Relaxed surfaces of NbTeI (C2/m)

Miller indices refer to the conventional cell with roughly a = 15.4 Å, b = 3.6 Å, c = 6.7 Å, beta = 107.3°. A slab's termination, or an adsorbate's site, needn't be the most stable one. Unless it was free, the lattice is the bulk crystal's, which may come from another functional.

A (100) slab (4 I, 4 Nb and 4 Te atoms), relaxed in r2SCAN+D4:
12
Lattice="3.661 0 0 0 6.6108 0 0 0 26.2731" pbc="T T F"
Te 0 3.789 7.384
I 1.83 0.492 7.905
Nb 1.83 3.127 9.388
Nb 0 5.498 9.53
I 0 1.52 11.007
Te 1.83 4.839 11.532
Te 1.83 2.255 14.741
I 0 5.574 15.267
Nb 0 1.596 16.743
Nb 1.83 3.967 16.885
I 1.83 6.602 18.368
Te 0 3.305 18.889
